Relaxed structures from a DFT study of the reaction H2O(g) → OH* + H* (dissociative adsorption) at neighbouring atoms of two dimers in one row (bare Ge and bare Ge) on clean Ge(001)-2×1

They can include metastable forms and reference structures, such as a clean host or a free molecule. Learned potentials proposed many of the starting structures, and made any amorphous part.

A slab (Ge112H34O), relaxed in r2SCAN+rVV10 with the first 64 atoms held:
147
Lattice="16.001 0 0 0 16.001 0 0 0 25" pbc="T T F"
H 2 0.829 6
H 6 0.829 6
H 10.001 0.829 6
H 14.001 0.829 6
H 2 3.171 6
H 6 3.171 6
H 10.001 3.171 6
H 14.001 3.171 6
H 2 4.829 6
H 6 4.829 6
H 10.001 4.829 6
H 14.001 4.829 6
H 2 7.171 6
H 6 7.171 6
H 10.001 7.171 6
H 14.001 7.171 6
H 2 8.83 6
H 6 8.83 6
H 10.001 8.83 6
H 14.001 8.83 6
H 2 11.172 6
H 6 11.172 6
H 10.001 11.172 6
H 14.001 11.172 6
H 2 12.83 6
H 6 12.83 6
H 10.001 12.83 6
H 14.001 12.83 6
H 2 15.172 6
H 6 15.172 6
H 10.001 15.172 6
H 14.001 15.172 6
Ge 2 2 7
Ge 6 2 7
Ge 10.001 2 7
Ge 14.001 2 7
Ge 2 6 7
Ge 6 6 7
Ge 10.001 6 7
Ge 14.001 6 7
Ge 2 10.001 7
Ge 6 10.001 7
Ge 10.001 10.001 7
Ge 14.001 10.001 7
Ge 2 14.001 7
Ge 6 14.001 7
Ge 10.001 14.001 7
Ge 14.001 14.001 7
Ge 0 2 8.414
Ge 4 2 8.414
Ge 8.001 2 8.414
Ge 12.001 2 8.414
Ge 0 6 8.414
Ge 4 6 8.414
Ge 8.001 6 8.414
Ge 12.001 6 8.414
Ge 0 10.001 8.414
Ge 4 10.001 8.414
Ge 8.001 10.001 8.414
Ge 12.001 10.001 8.414
Ge 0 14.001 8.414
Ge 4 14.001 8.414
Ge 8.001 14.001 8.414
Ge 12.001 14.001 8.414
Ge 4.066 0 9.825
Ge 7.991 0.001 9.826
Ge 12.061 0 9.826
Ge 15.988 0 9.827
Ge 4.016 4 9.825
Ge 7.941 4.002 9.827
Ge 12.013 4 9.826
Ge 15.937 4.001 9.825
Ge 4.062 8 9.824
Ge 7.978 7.995 9.816
Ge 12.06 7.999 9.822
Ge 15.989 8 9.822
Ge 4.014 12.001 9.824
Ge 7.939 12.003 9.822
Ge 12.013 12.001 9.823
Ge 15.938 12.003 9.823
Ge 2.034 0 11.145
Ge 1.969 3.999 11.143
Ge 2.031 8.001 11.145
Ge 10.018 7.989 11.129
Ge 1.968 12 11.144
Ge 9.969 12.006 11.143
Ge 9.972 3.998 11.154
Ge 10.031 15.993 11.153
Ge 6.035 -0.001 11.33
Ge 14.029 -0.001 11.333
Ge 5.973 4 11.331
Ge 13.968 4.001 11.333
Ge 6.03 8 11.328
Ge 14.031 8.001 11.324
Ge 5.972 12.003 11.327
Ge 13.971 12.007 11.327
Ge 2.001 2.001 12.535
Ge 10.003 1.996 12.54
Ge 2.002 5.999 12.532
Ge 10.009 6.003 12.54
Ge 1.999 10.001 12.535
Ge 9.99 9.985 12.494
Ge 2.005 14 12.534
Ge 10.025 14 12.545
Ge 6.005 2 12.791
Ge 14.002 2 12.793
Ge 6.005 6.002 12.793
Ge 14.005 6.006 12.793
Ge 6.005 10.002 12.784
Ge 14.004 10.002 12.776
Ge 6.013 14 12.792
Ge 14 14.003 12.801
Ge 11.883 9.881 14.043
Ge 3.917 1.873 14.128
Ge 11.915 1.878 14.135
Ge 0.089 2.128 14.13
Ge 8.091 2.13 14.135
Ge 0.092 5.872 14.128
Ge 8.094 5.873 14.133
Ge 3.915 6.132 14.127
Ge 11.923 6.141 14.142
Ge 3.918 9.876 14.124
Ge 0.082 10.132 14.129
Ge 8.097 10.139 14.111
Ge 0.092 13.872 14.127
Ge 8.103 13.87 14.127
Ge 3.921 14.132 14.127
Ge 11.912 14.132 14.141
Ge 0.991 -0.001 14.915
Ge 8.996 0.001 14.914
Ge 3.017 4.002 14.916
Ge 11.014 4.009 14.927
Ge 0.988 8.003 14.911
Ge 8.987 8.01 14.906
Ge 3.019 12.005 14.916
Ge 11.077 11.988 15.021
Ge 3.381 0.002 15.739
Ge 11.379 0.007 15.747
Ge 0.626 4.001 15.741
Ge 8.623 4.002 15.745
Ge 3.378 8.005 15.736
Ge 11.376 8.045 15.704
Ge 0.627 12.002 15.74
Ge 8.626 11.997 15.734
O 11.902 11.612 17.038
H 12.014 10.646 17.067
H 11.206 11.815 17.679

A slab (Ge112H34O), relaxed in r2SCAN+rVV10 with the first 64 atoms held:
147
Lattice="16.001 0 0 0 16.001 0 0 0 25" pbc="T T F"
H 2 0.829 6
H 6 0.829 6
H 10.001 0.829 6
H 14.001 0.829 6
H 2 3.171 6
H 6 3.171 6
H 10.001 3.171 6
H 14.001 3.171 6
H 2 4.829 6
H 6 4.829 6
H 10.001 4.829 6
H 14.001 4.829 6
H 2 7.171 6
H 6 7.171 6
H 10.001 7.171 6
H 14.001 7.171 6
H 2 8.83 6
H 6 8.83 6
H 10.001 8.83 6
H 14.001 8.83 6
H 2 11.172 6
H 6 11.172 6
H 10.001 11.172 6
H 14.001 11.172 6
H 2 12.83 6
H 6 12.83 6
H 10.001 12.83 6
H 14.001 12.83 6
H 2 15.172 6
H 6 15.172 6
H 10.001 15.172 6
H 14.001 15.172 6
Ge 2 2 7
Ge 6 2 7
Ge 10.001 2 7
Ge 14.001 2 7
Ge 2 6 7
Ge 6 6 7
Ge 10.001 6 7
Ge 14.001 6 7
Ge 2 10.001 7
Ge 6 10.001 7
Ge 10.001 10.001 7
Ge 14.001 10.001 7
Ge 2 14.001 7
Ge 6 14.001 7
Ge 10.001 14.001 7
Ge 14.001 14.001 7
Ge 0 2 8.414
Ge 4 2 8.414
Ge 8.001 2 8.414
Ge 12.001 2 8.414
Ge 0 6 8.414
Ge 4 6 8.414
Ge 8.001 6 8.414
Ge 12.001 6 8.414
Ge 0 10.001 8.414
Ge 4 10.001 8.414
Ge 8.001 10.001 8.414
Ge 12.001 10.001 8.414
Ge 0 14.001 8.414
Ge 4 14.001 8.414
Ge 8.001 14.001 8.414
Ge 12.001 14.001 8.414
Ge 4.052 0.001 9.821
Ge 7.983 0.003 9.824
Ge 15.973 -0.001 9.83
Ge 4.027 4.002 9.831
Ge 7.947 4.002 9.829
Ge 12.016 3.998 9.822
Ge 15.948 3.999 9.819
Ge 4.059 7.998 9.819
Ge 7.975 7.998 9.819
Ge 12.052 7.998 9.817
Ge 15.985 8.001 9.826
Ge 4.019 12.001 9.827
Ge 7.96 11.998 9.825
Ge 12.03 12.005 9.819
Ge 15.942 12.003 9.821
Ge 12.048 15.999 9.832
Ge 2.022 0.001 11.143
Ge 1.976 3.999 11.143
Ge 2.031 8 11.145
Ge 10.019 7.986 11.131
Ge 1.971 12.003 11.145
Ge 9.997 12.007 11.145
Ge 9.982 4.002 11.156
Ge 10.014 15.987 11.162
Ge 6.021 0.012 11.319
Ge 5.986 4.015 11.348
Ge 13.978 3.99 11.317
Ge 6.018 7.988 11.327
Ge 14.016 8.012 11.321
Ge 5.988 11.996 11.322
Ge 13.983 12.016 11.33
Ge 14.013 15.987 11.344
Ge 1.997 2 12.533
Ge 9.998 1.997 12.545
Ge 2.002 5.998 12.532
Ge 9.935 6.006 12.538
Ge 2.001 10.001 12.534
Ge 10.01 9.984 12.495
Ge 1.99 14.004 12.534
Ge 10.039 13.992 12.552
Ge 5.996 2.002 12.795
Ge 14.003 2 12.791
Ge 6.032 6.01 12.828
Ge 14.029 6 12.758
Ge 5.995 9.997 12.775
Ge 14 10.007 12.782
Ge 5.97 14.006 12.767
Ge 13.957 13.999 12.827
Ge 8.114 9.864 14.046
Ge 3.908 1.874 14.13
Ge 11.92 1.86 14.141
Ge 0.087 2.126 14.13
Ge 8.078 2.156 14.143
Ge 0.092 5.868 14.13
Ge 11.942 6.005 14.099
Ge 3.918 6.134 14.124
Ge 3.916 9.872 14.127
Ge 0.083 10.134 14.125
Ge 11.913 10.166 14.113
Ge 0.071 13.868 14.123
Ge 8.052 14.01 14.114
Ge 3.901 14.136 14.129
Ge 8.12 6.014 14.188
Ge 11.866 13.987 14.178
Ge 9.069 0.067 14.941
Ge 3.015 4.008 14.916
Ge 10.922 3.951 14.927
Ge 0.98 8.005 14.913
Ge 10.934 8.072 14.912
Ge 3.013 12.001 14.913
Ge 0.978 15.993 14.916
Ge 9.004 11.94 15.033
Ge 3.37 0.005 15.744
Ge 0.623 3.996 15.744
Ge 8.556 4.057 15.729
Ge 3.371 8 15.737
Ge 8.56 8.004 15.687
Ge 0.623 12.004 15.738
Ge 11.436 12.04 15.72
Ge 11.44 15.955 15.713
H 8.029 10.636 17.088
O 8.227 11.589 17.075
H 9.01 11.695 17.637

A slab (Ge112H36O), relaxed in r2SCAN+rVV10 with the first 64 atoms held:
149
Lattice="16.001 0 0 0 16.001 0 0 0 25" pbc="T T F"
H 2 0.829 6
H 6 0.829 6
H 10.001 0.829 6
H 14.001 0.829 6
H 2 3.171 6
H 6 3.171 6
H 10.001 3.171 6
H 14.001 3.171 6
H 2 4.829 6
H 6 4.829 6
H 10.001 4.829 6
H 14.001 4.829 6
H 2 7.171 6
H 6 7.171 6
H 10.001 7.171 6
H 14.001 7.171 6
H 2 8.83 6
H 6 8.83 6
H 10.001 8.83 6
H 14.001 8.83 6
H 2 11.172 6
H 6 11.172 6
H 10.001 11.172 6
H 14.001 11.172 6
H 2 12.83 6
H 6 12.83 6
H 10.001 12.83 6
H 14.001 12.83 6
H 2 15.172 6
H 6 15.172 6
H 10.001 15.172 6
H 14.001 15.172 6
Ge 2 2 7
Ge 6 2 7
Ge 10.001 2 7
Ge 14.001 2 7
Ge 2 6 7
Ge 6 6 7
Ge 10.001 6 7
Ge 14.001 6 7
Ge 2 10.001 7
Ge 6 10.001 7
Ge 10.001 10.001 7
Ge 14.001 10.001 7
Ge 2 14.001 7
Ge 6 14.001 7
Ge 10.001 14.001 7
Ge 14.001 14.001 7
Ge 0 2 8.414
Ge 4 2 8.414
Ge 8.001 2 8.414
Ge 12.001 2 8.414
Ge 0 6 8.414
Ge 4 6 8.414
Ge 8.001 6 8.414
Ge 12.001 6 8.414
Ge 0 10.001 8.414
Ge 4 10.001 8.414
Ge 8.001 10.001 8.414
Ge 12.001 10.001 8.414
Ge 0 14.001 8.414
Ge 4 14.001 8.414
Ge 8.001 14.001 8.414
Ge 12.001 14.001 8.414
Ge 4.059 0.001 9.822
Ge 7.988 0.004 9.823
Ge 12.058 0.001 9.826
Ge 15.982 0 9.828
Ge 4.018 3.999 9.826
Ge 7.943 3.999 9.825
Ge 12.014 3.996 9.821
Ge 15.943 3.998 9.82
Ge 4.062 8 9.824
Ge 7.981 7.999 9.82
Ge 12.049 8.001 9.824
Ge 15.985 8.001 9.827
Ge 4.015 12.001 9.826
Ge 7.953 12 9.823
Ge 12.019 12.002 9.82
Ge 15.941 12.002 9.823
Ge 2.029 -0.001 11.143
Ge 1.971 3.998 11.143
Ge 9.976 4.004 11.148
Ge 2.031 8.001 11.147
Ge 10.015 8.007 11.144
Ge 1.97 12.001 11.147
Ge 9.984 11.995 11.146
Ge 10.026 0.001 11.15
Ge 6.028 0.006 11.323
Ge 5.975 4.004 11.332
Ge 13.975 3.992 11.319
Ge 6.028 7.995 11.33
Ge 14.019 8.007 11.324
Ge 5.981 11.997 11.32
Ge 13.975 12.009 11.327
Ge 14.023 15.993 11.337
Ge 2 1.998 12.533
Ge 9.999 2.005 12.548
Ge 2.001 5.998 12.533
Ge 9.971 6.002 12.514
Ge 2.004 10.001 12.539
Ge 10.003 9.999 12.516
Ge 2 14.002 12.535
Ge 10.037 14.004 12.513
Ge 5.997 2.001 12.792
Ge 14.004 1.999 12.791
Ge 6.012 5.996 12.8
Ge 14.018 5.995 12.767
Ge 5.997 10.003 12.784
Ge 14.005 10.005 12.783
Ge 5.987 14.002 12.772
Ge 13.984 14 12.808
Ge 3.911 1.873 14.129
Ge 11.922 1.854 14.144
Ge 0.089 2.125 14.129
Ge 8.078 2.143 14.146
Ge 0.088 5.868 14.128
Ge 8.116 5.891 14.111
Ge 11.913 6.024 14.064
Ge 3.917 6.133 14.126
Ge 3.918 9.87 14.135
Ge 8.111 10.017 14.069
Ge 11.891 10.004 14.07
Ge 0.086 10.131 14.129
Ge 0.083 13.868 14.128
Ge 8.099 13.977 14.064
Ge 3.913 14.133 14.132
Ge 11.877 14.09 14.124
Ge 9.041 0.047 14.941
Ge 3.014 4.005 14.912
Ge 10.969 3.952 14.94
Ge 0.984 8 14.911
Ge 3.017 12 14.917
Ge 0.986 15.995 14.917
Ge 8.712 7.975 15.283
Ge 11.228 8.008 15.331
Ge 8.793 11.999 15.34
Ge 11.287 12.026 15.318
Ge 3.378 0.004 15.746
Ge 0.623 3.997 15.742
Ge 8.585 4.023 15.741
Ge 3.375 7.997 15.747
Ge 0.626 12.001 15.743
Ge 11.424 15.972 15.741
H 11.78 7.981 16.766
H 8.225 12.027 16.766
H 11.787 11.993 16.772
O 8.053 8.112 16.951
H 8.043 7.257 17.393

A slab (Ge112H34O), relaxed in r2SCAN+rVV10 with the first 64 atoms held:
147
Lattice="16.001 0 0 0 16.001 0 0 0 25" pbc="T T F"
H 2 0.829 6
H 6 0.829 6
H 10.001 0.829 6
H 14.001 0.829 6
H 2 3.171 6
H 6 3.171 6
H 10.001 3.171 6
H 14.001 3.171 6
H 2 4.829 6
H 6 4.829 6
H 10.001 4.829 6
H 14.001 4.829 6
H 2 7.171 6
H 6 7.171 6
H 10.001 7.171 6
H 14.001 7.171 6
H 2 8.83 6
H 6 8.83 6
H 10.001 8.83 6
H 14.001 8.83 6
H 2 11.172 6
H 6 11.172 6
H 10.001 11.172 6
H 14.001 11.172 6
H 2 12.83 6
H 6 12.83 6
H 10.001 12.83 6
H 14.001 12.83 6
H 2 15.172 6
H 6 15.172 6
H 10.001 15.172 6
H 14.001 15.172 6
Ge 2 2 7
Ge 6 2 7
Ge 10.001 2 7
Ge 14.001 2 7
Ge 2 6 7
Ge 6 6 7
Ge 10.001 6 7
Ge 14.001 6 7
Ge 2 10.001 7
Ge 6 10.001 7
Ge 10.001 10.001 7
Ge 14.001 10.001 7
Ge 2 14.001 7
Ge 6 14.001 7
Ge 10.001 14.001 7
Ge 14.001 14.001 7
Ge 0 2 8.414
Ge 4 2 8.414
Ge 8.001 2 8.414
Ge 12.001 2 8.414
Ge 0 6 8.414
Ge 4 6 8.414
Ge 8.001 6 8.414
Ge 12.001 6 8.414
Ge 0 10.001 8.414
Ge 4 10.001 8.414
Ge 8.001 10.001 8.414
Ge 12.001 10.001 8.414
Ge 0 14.001 8.414
Ge 4 14.001 8.414
Ge 8.001 14.001 8.414
Ge 12.001 14.001 8.414
Ge 4.056 0.003 9.818
Ge 7.982 -0.001 9.822
Ge 12.063 0 9.822
Ge 15.988 0.002 9.821
Ge 4.015 4.001 9.828
Ge 7.941 4 9.829
Ge 12.01 3.996 9.826
Ge 15.936 4 9.824
Ge 4.065 7.998 9.822
Ge 7.991 8.004 9.833
Ge 12.06 8.002 9.827
Ge 15.991 7.999 9.824
Ge 4.012 12 9.824
Ge 7.942 12 9.821
Ge 12.022 12.001 9.819
Ge 15.94 12 9.822
Ge 2.028 0.003 11.143
Ge 10.029 0.007 11.14
Ge 1.966 4.003 11.144
Ge 2.035 7.998 11.145
Ge 1.968 11.997 11.146
Ge 9.98 11.979 11.135
Ge 9.971 4.008 11.155
Ge 10.039 7.989 11.163
Ge 6.019 0.015 11.318
Ge 14.032 0.009 11.323
Ge 5.972 4.015 11.335
Ge 13.968 4.005 11.327
Ge 6.026 7.988 11.33
Ge 14.033 7.99 11.323
Ge 5.974 11.992 11.324
Ge 13.973 11.996 11.327
Ge 1.996 2.001 12.533
Ge 10.001 1.994 12.542
Ge 1.999 6 12.54
Ge 1.997 9.998 12.537
Ge 9.97 10.008 12.542
Ge 1.996 14.001 12.528
Ge 9.996 13.988 12.499
Ge 9.968 5.991 12.551
Ge 5.989 2.009 12.788
Ge 13.998 2.006 12.789
Ge 6.023 6.002 12.818
Ge 13.982 5.997 12.795
Ge 5.981 9.992 12.782
Ge 14.001 9.99 12.78
Ge 5.959 14.009 12.758
Ge 14.014 14.007 12.773
Ge 3.905 1.88 14.129
Ge 11.913 1.893 14.133
Ge 0.082 2.135 14.128
Ge 8.069 2.176 14.134
Ge 0.075 5.871 14.124
Ge 8.117 5.943 14.145
Ge 3.918 6.138 14.131
Ge 11.894 6.145 14.129
Ge 11.918 9.802 14.115
Ge 3.908 9.864 14.136
Ge 8.073 9.949 14.093
Ge 0.081 10.121 14.124
Ge 0.088 13.874 14.124
Ge 8.058 14.009 14.056
Ge 3.898 14.134 14.132
Ge 11.918 14.158 14.087
Ge 0.982 0.006 14.913
Ge 9.008 0.078 14.931
Ge 3.01 4.013 14.916
Ge 10.99 4.021 14.909
Ge 0.982 7.994 14.916
Ge 3.009 11.995 14.911
Ge 11.201 11.981 14.894
Ge 8.729 11.993 15.271
Ge 8.846 7.983 15.355
Ge 3.372 0.008 15.744
Ge 11.403 0.004 15.736
Ge 0.618 4.005 15.741
Ge 8.612 4.041 15.727
Ge 0.616 11.998 15.735
Ge 3.372 7.997 15.754
Ge 11.397 7.986 15.778
H 8.397 12.047 16.769
O 7.991 8.136 16.939
H 8.412 7.598 17.616

A slab (Ge112H34O), relaxed in r2SCAN+rVV10 with the first 64 atoms held:
147
Lattice="16.001 0 0 0 16.001 0 0 0 25" pbc="T T F"
H 2 0.829 6
H 6 0.829 6
H 10.001 0.829 6
H 14.001 0.829 6
H 2 3.171 6
H 6 3.171 6
H 10.001 3.171 6
H 14.001 3.171 6
H 2 4.829 6
H 6 4.829 6
H 10.001 4.829 6
H 14.001 4.829 6
H 2 7.171 6
H 6 7.171 6
H 10.001 7.171 6
H 14.001 7.171 6
H 2 8.83 6
H 6 8.83 6
H 10.001 8.83 6
H 14.001 8.83 6
H 2 11.172 6
H 6 11.172 6
H 10.001 11.172 6
H 14.001 11.172 6
H 2 12.83 6
H 6 12.83 6
H 10.001 12.83 6
H 14.001 12.83 6
H 2 15.172 6
H 6 15.172 6
H 10.001 15.172 6
H 14.001 15.172 6
Ge 2 2 7
Ge 6 2 7
Ge 10.001 2 7
Ge 14.001 2 7
Ge 2 6 7
Ge 6 6 7
Ge 10.001 6 7
Ge 14.001 6 7
Ge 2 10.001 7
Ge 6 10.001 7
Ge 10.001 10.001 7
Ge 14.001 10.001 7
Ge 2 14.001 7
Ge 6 14.001 7
Ge 10.001 14.001 7
Ge 14.001 14.001 7
Ge 0 2 8.414
Ge 4 2 8.414
Ge 8.001 2 8.414
Ge 12.001 2 8.414
Ge 0 6 8.414
Ge 4 6 8.414
Ge 8.001 6 8.414
Ge 12.001 6 8.414
Ge 0 10.001 8.414
Ge 4 10.001 8.414
Ge 8.001 10.001 8.414
Ge 12.001 10.001 8.414
Ge 0 14.001 8.414
Ge 4 14.001 8.414
Ge 8.001 14.001 8.414
Ge 12.001 14.001 8.414
Ge 4.058 0.002 9.82
Ge 7.985 0.003 9.821
Ge 12.057 0.001 9.826
Ge 15.983 0 9.826
Ge 4.016 3.999 9.824
Ge 7.942 4 9.824
Ge 12.014 3.997 9.821
Ge 15.944 3.999 9.819
Ge 4.062 7.999 9.823
Ge 7.983 8 9.824
Ge 12.049 8.002 9.827
Ge 15.986 8.001 9.825
Ge 4.015 12.001 9.824
Ge 7.956 11.999 9.828
Ge 12.019 12 9.824
Ge 15.94 12.002 9.822
Ge 2.029 0 11.143
Ge 1.971 4 11.143
Ge 9.976 4.001 11.145
Ge 2.031 8.001 11.144
Ge 1.97 12.001 11.145
Ge 10.024 15.998 11.149
Ge 10.02 8.001 11.157
Ge 9.989 11.987 11.16
Ge 6.025 0.009 11.32
Ge 5.972 4.004 11.329
Ge 13.976 3.993 11.317
Ge 6.026 7.994 11.33
Ge 14.022 8.005 11.323
Ge 5.978 12 11.32
Ge 13.976 12.01 11.328
Ge 14.025 15.997 11.332
Ge 2 2 12.532
Ge 9.999 2 12.539
Ge 2.002 6 12.533
Ge 9.963 5.997 12.524
Ge 2.001 10.001 12.535
Ge 9.978 9.99 12.549
Ge 2 14.002 12.533
Ge 10.029 13.996 12.522
Ge 5.997 2.003 12.79
Ge 14.004 2.001 12.787
Ge 6.008 5.993 12.798
Ge 14.021 5.995 12.766
Ge 5.985 10.005 12.78
Ge 14.01 10.005 12.781
Ge 5.983 14.008 12.769
Ge 13.987 14.005 12.803
Ge 3.911 1.874 14.128
Ge 11.919 1.869 14.13
Ge 0.087 2.128 14.127
Ge 8.08 2.149 14.139
Ge 0.089 5.869 14.126
Ge 8.104 5.884 14.111
Ge 11.925 6.049 14.075
Ge 3.917 6.134 14.126
Ge 3.911 9.871 14.131
Ge 8.075 10.02 14.091
Ge 11.913 10.001 14.089
Ge 0.086 10.132 14.127
Ge 0.083 13.871 14.124
Ge 8.086 13.981 14.072
Ge 3.911 14.134 14.13
Ge 11.889 14.107 14.122
Ge 9.04 0.052 14.931
Ge 3.013 4.006 14.913
Ge 10.98 3.972 14.924
Ge 0.985 8.001 14.91
Ge 3.015 12.002 14.915
Ge 0.986 15.999 14.913
Ge 8.685 7.972 15.28
Ge 8.791 12.003 15.341
Ge 11.302 12.034 15.322
Ge 11.232 8.015 15.377
Ge 3.377 0.005 15.743
Ge 0.622 3.999 15.741
Ge 8.596 4.021 15.74
Ge 3.376 8 15.746
Ge 0.622 12.003 15.74
Ge 11.423 15.992 15.73
H 8.219 12.039 16.766
O 7.991 8.093 16.934
H 8.035 7.249 17.395
